Relaxed structures from a DFT study of gaseous Ta(NtBu)(OH); name: (tert-butylimido)(hydroxo)tantalum

They can include metastable forms and fragments. An ion may have rearranged or come apart. Learned potentials proposed many of the starting structures.

The neutral form of Ta(NtBu)(OH) (4 C, 10 H, 1 N, 1 O and 1 Ta atoms, singlet), relaxed in ωB97X-D3(BJ):
17
pbc="F F F"
Ta -2.513 1.285 -0.651
C 0.194 -1.318 -0.174
C 0.326 0.166 0.198
C 1.45 0.821 -0.615
C 0.596 0.316 1.701
N -0.917 0.836 -0.115
H -0.628 -1.782 0.393
H -0.018 -1.424 -1.249
H 1.124 -1.864 0.052
H 1.245 0.732 -1.693
H 1.526 1.891 -0.368
H 2.418 0.341 -0.399
H 0.664 1.381 1.972
H -0.221 -0.136 2.284
H 1.542 -0.178 1.977
O -3.468 -0.076 -1.532
H -3.32 -0.991 -1.78

The cation of Ta(NtBu)(OH) (4 C, 10 H, 1 N, 1 O and 1 Ta atoms, charge +1, doublet), relaxed in ωB97X-D3(BJ):
17
pbc="F F F"
Ta -2.475 1.366 -0.68
C 0.147 -1.297 -0.249
C 0.321 0.166 0.172
C 1.46 0.837 -0.603
C 0.529 0.289 1.686
N -0.914 0.872 -0.161
H -0.691 -1.765 0.291
H -0.031 -1.375 -1.333
H 1.059 -1.865 -0.014
H 1.29 0.772 -1.689
H 1.557 1.897 -0.321
H 2.41 0.333 -0.373
H 0.619 1.343 1.986
H -0.307 -0.169 2.237
H 1.456 -0.23 1.973
O -3.299 -0.117 -1.381
H -3.131 -1.056 -1.541

The anion of Ta(NtBu)(OH) (4 C, 10 H, 1 N, 1 O and 1 Ta atoms, charge -1, doublet), relaxed in ωB97X-D3(BJ):
17
pbc="F F F"
Ta -0.444 -2.734 -0.323
C 1.811 0.695 0.163
C 0.307 0.367 0.113
C -0.358 0.841 1.42
C -0.332 1.108 -1.078
N 0.133 -1.044 -0.035
H 1.995 1.779 0.282
H 2.296 0.349 -0.765
H 2.278 0.158 1.004
H 0.08 0.299 2.273
H -1.435 0.609 1.394
H -0.228 1.928 1.579
H -1.409 0.879 -1.122
H -0.202 2.204 -1.002
H 0.123 0.757 -2.018
O -1.855 -4.031 -0.805
H -2.759 -4.165 -1.081
